Relaxed surfaces of BaOsReB2 (I-4m2)

Miller indices refer to the conventional cell with roughly a = 4.1 Å, c = 11.2 Å. A slab's termination, or an adsorbate's site, needn't be the most stable one. Unless it was free, the lattice is the bulk crystal's, which may come from another functional.

A (001) slab (12 B, 6 Ba, 6 Os and 6 Re atoms), relaxed in r2SCAN:
30
Lattice="5.7207 0 0 0 5.7207 0 0 0 32.9585" pbc="T T F"
Ba 0 0 8.215
B 2.86 0 10.146
B 0 2.86 10.146
Os 1.431 1.431 10.754
Re 4.283 1.438 10.76
Re 1.438 4.283 10.76
Os 4.29 4.29 10.754
B 0 0 11.397
B 2.86 2.86 11.38
Ba 2.86 0 13.604
Ba 0 2.86 13.604
B 0 0 15.86
B 2.86 2.86 15.859
Re 1.43 1.43 16.479
Os 4.291 1.43 16.479
Os 1.43 4.291 16.479
Re 4.29 4.291 16.479
B 2.86 0 17.099
B 0 2.86 17.099
Ba 0 0 19.354
Ba 2.86 2.86 19.354
B 2.86 0 21.578
B 0 2.86 21.562
Os 1.431 1.429 22.204
Re 4.283 1.422 22.198
Re 1.438 4.298 22.198
Os 4.29 4.291 22.204
B 0 0 22.813
B 2.86 2.86 22.813
Ba 0 2.86 24.744

A (001) slab (6 B, 3 Ba, 3 Os and 3 Re atoms), relaxed in r2SCAN with the first 5 atoms held:
15
Lattice="4.0451 0 0 0 4.0451 0 0 0 30.7187" pbc="T T F"
Ba 2.023 2.023 13.62
B 0 0 15.859
Os 2.023 0 16.479
Re 0 2.023 16.479
B 2.023 2.023 17.099
Ba 0 0 8.066
B 2.023 2.023 10.088
Re 2.023 0 10.706
Os 0 2.023 10.782
B 0 0 11.364
Ba 0 0 19.435
B 2.023 2.023 21.584
Re 2.023 0 22.234
Os 0 2.023 22.204
B 0 0 22.848
